Relaxed surfaces of ScAlO3 (P63/mmc)

Miller indices refer to the conventional cell with roughly a = 3.2 Å, c = 11.4 Å. A slab's termination, or an adsorbate's site, needn't be the most stable one. Unless it was free, the lattice is the bulk crystal's, which may come from another functional.

A (10-11) slab (16 Al, 48 O and 16 Sc atoms), relaxed in r2SCAN with the first 30 atoms held:
80
Lattice="6.4408 0 0 1.6102 11.8532 0 0 0 25.7425" pbc="T T F"
O 3.22 0.112 11.303
O 6.441 0.112 11.303
Al 3.22 7.96 11.29
Al 6.441 7.96 11.29
Sc 1.61 4.942 11.516
Sc 4.831 4.942 11.516
Al 3.22 1.924 11.742
Al 6.441 1.924 11.742
O 3.22 9.773 11.729
O 6.441 9.773 11.729
O 3.22 3.737 12.181
O 6.441 3.737 12.181
O 1.61 7.742 12.194
O 4.831 7.742 12.194
Sc 1.61 10.541 12.871
Sc 4.831 10.541 12.871
O 3.22 1.487 13.549
O 6.441 1.487 13.549
O 1.61 5.492 13.562
O 4.831 5.492 13.562
Al 1.61 7.304 14.001
Al 4.831 7.304 14.001
O 3.22 11.309 14.014
O 6.441 11.309 14.014
Sc 3.22 4.286 14.227
Sc 6.441 4.286 14.227
O 1.61 9.116 14.439
O 4.831 9.116 14.439
Al 1.61 1.268 14.452
Al 4.831 1.268 14.452
Sc 6.457 0.591 7.76
O 1.685 6.926 8.005
O 4.754 6.921 8.086
O 6.461 2.621 8.164
O 3.223 3.158 8.369
O 1.596 10.375 8.61
O 1.644 0.791 8.725
O 4.799 0.83 8.665
Sc 3.226 5.438 8.749
Al 1.634 8.562 8.692
Al 4.802 8.52 8.813
Sc 6.46 5.955 8.891
Al 1.635 2.677 9.048
Al 4.825 2.691 9.027
O 4.9 10.251 9
O 5.001 4.54 9.418
O 1.457 4.55 9.422
O 6.487 8.249 9.514
O 3.168 8.485 9.586
Sc 3.289 11.092 10.04
Sc 6.377 11.267 10.098
O 3.226 6.141 10.753
O 1.614 2.248 10.876
O 4.828 2.214 10.862
O 6.438 6.179 10.918
O 4.833 3.049 14.824
O 3.217 6.98 14.866
O 6.443 7.014 14.881
O 1.604 3.088 14.99
Sc 6.504 9.814 15.645
Sc 3.152 9.989 15.703
O 1.662 0.743 16.156
O 4.784 0.979 16.228
O 3.373 4.678 16.32
O 6.27 4.688 16.325
Al 6.446 6.538 16.715
Al 3.196 6.552 16.694
O 1.541 10.83 16.743
Al 6.47 0.709 16.929
Sc 4.811 3.274 16.851
Sc 1.604 3.791 16.993
O 3.187 8.437 17.018
Al 3.196 0.667 17.051
O 6.472 8.398 17.078
O 4.845 10.707 17.132
O 1.608 6.07 17.373
O 4.811 6.608 17.579
O 3.146 2.302 17.737
O 6.517 2.307 17.657
Sc 4.814 8.637 17.983
